Computed properties of Rh2CdIn3 (Fmmm)

This crystal was derived from RhIn2 (I4/mcm; itself a constructed crystal) by replacing 25% of the In by Cd in an ordered pattern.

We optimised the atoms and lattice with plane-wave r2SCAN, keeping the symmetry. For comparison we relaxed it with the hybrid HSE06, PBEsol and the machine-learned potential MACE-MPA-0.

Computing times, on virtual CPUs of a shared AMD EPYC server
Method | k-points | One run
r2SCAN | 9×9×9 | 88 s on 1 CPU
PBEsol | 9×9×9 | 77 s on 1 CPU
HSE06 | 7×7×7 | 47 s on 6 CPUs
MACE-MPA-0 | n/a | under 1 s on 1 CPU
One run is the wall time to compute the 6-atom cell from scratch, at fixed geometry with those k-points, plus any analysis of its bands, orbitals and charges, which differs between methods.

HSE06 tends to make a metal's bands too wide and its moments too large, so a GGA is often nearer to measurement. The density of states is a broadened average over interpolated bands, and can be 20% or more from the value at the Fermi level itself.

The crystal is orthorhombic, Fmmm (No. 69), with a = 5.998 Å, b = 9.076 Å, c = 9.270 Å. Its sites are Rh 8d (1/4, 0, 1/4); Cd 4b (0, 0, 1/2); In 4a (0, 0, 0), 8c (0, 1/4, 1/4).

At 0 K, r2SCAN finds no imaginary vibration at the zone centre. Its r2SCAN energy of mixing from RhIn2 and RhCd2 in the I4/mcm structure is −48 meV/atom.

Formation energy (eV/atom): r2SCAN gives −0.407, HSE06 gives −0.490, PBEsol gives −0.314, MACE-MPA-0 gives −0.330
Volume per atom (Å³): r2SCAN gives 21.03, HSE06 gives 21.00, PBEsol gives 20.64, MACE-MPA-0 gives 21.71
Bulk modulus (GPa): HSE06 gives 106, PBEsol gives 109, MACE-MPA-0 gives 82
Density of states within 0.4 eV of E_F (states/eV per atom): r2SCAN gives 0.41, HSE06 gives 0.35, PBEsol gives 0.43
Shear modulus (GPa): HSE06 gives 49, PBEsol gives 49, MACE-MPA-0 gives 43
Debye temperature from elasticity (K): HSE06 gives 287, PBEsol gives 284, MACE-MPA-0 gives 267

It has no band gap in r2SCAN, and the states at the Fermi level are mainly In p and Rh d. It has none in HSE06 either.